Relaxed structures: CoSn3 with Bi on 12 of 24 Sn sites

The cell and atoms relaxed within their starting symmetry. The learned potential PET-MAD chose the sites of any additives.

The crystal (Bi12Co8Sn12), relaxed in r2SCAN:
{"group": "C2/c", "cell": {"a": 9.186, "b": 36.916, "c": 6.51, "beta": 134.83}, "sites": [["Bi", "8f", 0.1768, 0.2113, 0.1109], ["Bi", "8f", 0.2458, 0.4499, 0.2481], ["Bi", "8f", 0.2459, 0.0496, 0.2434], ["Co", "4e", 0, 0.1008, 0.25], ["Co", "4e", 0, 0.1652, 0.25], ["Co", "4e", 0, 0.3347, 0.75], ["Co", "4e", 0, 0.3991, 0.75], ["Sn", "8f", 0.1584, 0.1316, 0.7503], ["Sn", "8f", 0.1591, 0.3684, 0.5679], ["Sn", "8f", 0.1753, 0.2947, 0.2477]]}
